RbLaPbF6 (P3)

This crystal was modelled from CsLaPbF6 (P3; itself a constructed crystal) by replacing Cs by Rb.

How was it computed?
Structure relaxed by r2SCAN in our DFT code. Relaxed separately: the hybrid HSE06 (VASP), PBEsol (our DFT code) and the machine-learned potential SevenNet-0.

Computing times, on virtual CPUs of a shared Intel Xeon server
Method | k-points | One run
r2SCAN (our DFT code) | 4×4×6 | 48 s on 1 CPU
PBEsol (our DFT code) | 4×4×6 | 42 s on 1 CPU
r2SCAN+rVV10 (our DFT code) | 4×4×6 | 33 s on 1 CPU
TASK (VASP) | 4×4×6 | not given
r2SCANh (our DFT code) | 3×3×4 | 2.3 min on 1 CPU
HSE06 (VASP) | 3×3×4 | not given
SevenNet-0 | n/a | under 1 s on 1 CPU
One run is the wall time to compute the 9-atom cell from scratch, at fixed geometry with those k-points, plus any analysis of its bands, orbitals and charges, which differs between methods. Semilocal runs correct the energies, forces and stresses of r2SCANh (our DFT code) and HSE06 (VASP) for a coarse k-mesh, and a single run's time leaves them out.

Spin-orbit coupling is left out of the properties listed below, though the crystal holds Pb. The HSE06 k-mesh is coarse, which can put its gap about 0.05 eV off.

What does the calculation predict?
Band gap (eV): r2SCAN gives 5.70, HSE06 gives 6.57, PBEsol gives 5.12
Formation energy (eV/atom): r2SCAN gives −3.523, HSE06 gives −3.385, PBEsol gives −3.249, SevenNet-0 gives −3.241
Volume per atom (Å³): r2SCAN gives 16.17, HSE06 gives 16.47, PBEsol gives 15.89, SevenNet-0 gives 16.84
Mean static permittivity: r2SCAN gives 21.7
Bulk modulus (GPa): PBEsol gives 56, SevenNet-0 gives 49
Harmonic-mean electron mass (m_e): r2SCAN gives 1.896, HSE06 gives 1.579
Harmonic-mean hole mass (m_e): r2SCAN gives 4.02, HSE06 gives 3.74, PBEsol gives 3.88

In r2SCAN the gap is direct; the valence edge is mainly F p and Pb s; the conduction edge is mainly Pb p.

What is known of its stability?
At 0 K, r2SCAN finds no imaginary vibration at the zone centre, though PBEsol finds a vibration that is very soft or unstable. Local-orbital PBEsol in the program CP2K relaxes the crystal into a higher symmetry, or very nearly so.

Where are the atoms?
The crystal is trigonal (P3). Its primitive cell in extended XYZ format, in Å:
9
Lattice="6.6406 0 0 -3.3203 5.7509 0 0 0 3.8098" pbc="T T T"
F -1.039 5.39 1.79
F 1.867 3.956 1.79
F -0.828 2.156 1.79
F 4.143 3.249 3.663
F 4.063 0.538 3.663
F 1.755 1.963 3.663
Rb 0 0 3.749
La 3.32 1.917 1.76
Pb 0 3.834 3.496